Relaxed structures: Pmn21 AgCd2GaS4(010) on Pmn21 Cu2CdSiSe4(010)

1 cell of AgCd2GaS4(010) on 1 of Cu2CdSiSe4(010), with [001] along [001]; the film is strained by −0.8% and −1.8% in the plane and +1.6% along its normal. The learned potential PET-MAD placed the film on the substrate, for up to three pairs of terminations. DFT then relaxed up to 6 Å on each side of the interface, with the rest of the substrate held and the rest of the film rigid, and the same atoms of each slab alone.

The interface (8 Ag, 24 Cd, 16 Cu, 8 Ga, 32 S, 32 Se and 8 Si atoms), relaxed in r2SCAN+rVV10:
128
Lattice="6.5564 0 0 0 7.9889 0 0 0 67.2" pbc="T T F"
Se 5.717 2.194 7.089
Se 5.72 5.81 7.093
Cu 3.556 2.037 7.926
Se 2.246 3.993 7.917
Cu 3.555 5.947 7.932
Si 6.499 4 8.244
Cd 6.414 0.011 8.429
Se 2.561 -0.001 8.527
Cd 3.244 3.994 10.423
Se 5.91 3.996 10.48
Si 3.233 0.001 10.711
Se 5.517 0 10.912
Cu 0 2.005 11.663
Cu 0 5.984 11.663
Se 2.387 1.82 11.792
Se 2.387 6.169 11.792
Se 5.665 2.175 13.916
Se 5.665 5.814 13.916
Cu 3.278 1.989 14.045
Cu 3.278 6 14.045
Se 2.24 3.994 14.837
Si 6.504 3.994 15.037
Se 2.626 0 15.23
Cd 6.533 0 15.208
Cd 3.255 3.994 17.274
Se 5.904 3.994 17.252
Si 3.226 0 17.445
Se 5.519 0 17.645
Cu 0 2.005 18.437
Cu 0 5.984 18.437
Se 2.387 1.82 18.566
Se 2.387 6.169 18.566
Se 5.665 2.175 20.69
Se 5.665 5.814 20.69
Cu 3.278 1.989 20.819
Cu 3.278 6 20.819
Se 2.24 3.994 21.611
Si 6.504 3.994 21.811
Se 2.626 0 22.005
Cd 6.533 0 21.983
Cd 3.255 3.994 24.048
Se 5.904 3.994 24.026
Si 3.226 0 24.22
Se 5.519 0 24.42
Cu 0 2.005 25.212
Cu 0 5.984 25.212
Se 2.387 1.82 25.341
Se 2.387 6.169 25.341
Se 5.665 2.175 27.465
Se 5.665 5.814 27.465
Cu 3.286 1.971 27.594
Cu 3.284 6.018 27.596
Se 2.229 3.993 28.337
Si 6.5 3.995 28.587
Se 2.595 0 28.753
Cd 6.497 -0.001 28.765
Cd 3.269 3.997 30.744
Se 5.899 3.999 30.803
Si 3.239 0.003 30.947
Se 5.512 0.002 31.194
Se 2.343 1.83 32.013
Se 2.343 6.166 32.014
Cu 6.475 2.03 32.078
Cu 6.474 5.964 32.082
S 5.876 2.142 34.241
S 5.872 5.869 34.244
Cd 3.418 1.966 34.519
Cd 3.413 6.044 34.522
Ga 6.545 4.005 35.344
S 2.268 4.003 35.389
Ag 6.467 0.008 35.486
S 2.463 0.012 35.758
S 5.791 4.009 37.501
Ag 3.265 4.009 37.729
S 5.523 0.014 37.847
Ga 3.254 0.012 37.895
S 2.519 1.895 38.925
Cd 6.545 2.053 38.895
Cd 6.548 5.965 38.897
S 2.523 6.121 38.93
Cd 3.282 1.981 41.328
S 5.81 2.143 41.319
S 5.813 5.885 41.32
Cd 3.286 6.046 41.337
S 2.258 4.012 42.395
Ga 6.548 4.013 42.382
Ag 6.531 0.02 42.507
S 2.497 0.02 42.714
S 5.777 4.015 44.524
Ag 3.255 4.017 44.728
S 5.536 0.019 44.841
Ga 3.269 0.019 44.856
S 2.533 1.893 45.913
Cd 0.005 2.05 45.904
Cd 0.006 5.978 45.905
S 2.535 6.137 45.92
Cd 3.282 1.981 48.337
S 5.81 2.143 48.329
S 5.813 5.885 48.33
Cd 3.286 6.046 48.346
S 2.258 4.012 49.404
Ga 6.548 4.013 49.391
Ag 6.531 0.02 49.516
S 2.497 0.02 49.723
S 5.777 4.015 51.533
Ag 3.255 4.017 51.738
Ga 3.269 0.019 51.865
S 5.536 0.019 51.85
S 2.533 1.893 52.922
Cd 0.005 2.05 52.914
Cd 0.006 5.978 52.915
S 2.535 6.137 52.93
Cd 3.282 1.981 55.347
S 5.81 2.143 55.339
S 5.813 5.885 55.34
Cd 3.286 6.046 55.356
S 2.262 4.012 56.407
Ga 6.55 4.013 56.352
Ag 0.014 0.018 56.615
S 2.563 0.021 56.769
S 5.734 4.015 58.476
Ag 3.145 4.024 58.829
Ga 3.293 0.025 58.997
S 5.591 0.018 58.971
Cd 0.442 2.031 59.279
Cd 0.446 5.993 59.288
S 2.7 1.888 60.102
S 2.703 6.155 60.111

The strained slab of Pmn21 AgCd2GaS4(010) alone (8 Ag, 16 Cd, 8 Ga and 32 S atoms), relaxed in r2SCAN+rVV10:
64
Lattice="6.5564 0 0 0 7.9889 0 0 0 40.32" pbc="T T F"
S 5.917 2.146 7.165
S 5.918 5.893 7.169
Cd 3.672 1.991 8.026
Cd 3.671 6.037 8.028
S 2.26 4.014 8.267
Ga 6.518 4.018 8.258
Ag 6.381 0.027 8.461
S 2.401 0.02 8.849
S 5.784 4.017 10.476
Ag 3.241 4.017 10.623
S 5.488 0.021 10.896
Ga 3.212 0.02 10.987
Cd 6.515 2.081 11.91
Cd 6.518 5.953 11.911
S 2.501 1.941 11.96
S 2.503 6.09 11.965
Cd 3.282 1.981 14.363
S 5.81 2.143 14.354
S 5.813 5.885 14.355
Cd 3.286 6.046 14.372
S 2.258 4.012 15.43
Ga 6.548 4.013 15.417
Ag 6.531 0.02 15.542
S 2.497 0.02 15.749
S 5.777 4.015 17.559
Ag 3.255 4.017 17.764
Ga 3.269 0.019 17.891
S 5.536 0.019 17.876
S 2.533 1.893 18.948
Cd 0.005 2.05 18.939
Cd 0.006 5.978 18.94
S 2.535 6.137 18.956
Cd 3.282 1.981 21.373
S 5.81 2.143 21.364
S 5.813 5.885 21.365
Cd 3.286 6.046 21.382
S 2.258 4.012 22.439
Ga 6.548 4.013 22.427
Ag 6.531 0.02 22.551
S 2.497 0.02 22.758
S 5.777 4.015 24.569
Ag 3.255 4.017 24.773
Ga 3.269 0.019 24.9
S 5.536 0.019 24.885
Cd 0.005 2.05 25.949
Cd 0.006 5.978 25.95
S 2.533 1.893 25.957
S 2.535 6.137 25.965
Cd 3.282 1.981 28.382
S 5.81 2.143 28.374
S 5.813 5.885 28.375
Cd 3.286 6.046 28.391
S 2.262 4.012 29.442
Ga 6.55 4.013 29.387
Ag 0.014 0.018 29.65
S 2.563 0.021 29.804
S 5.734 4.015 31.511
Ag 3.145 4.024 31.864
Ga 3.293 0.025 32.032
S 5.591 0.018 32.007
Cd 0.442 2.031 32.314
Cd 0.446 5.993 32.323
S 2.7 1.888 33.138
S 2.703 6.155 33.146
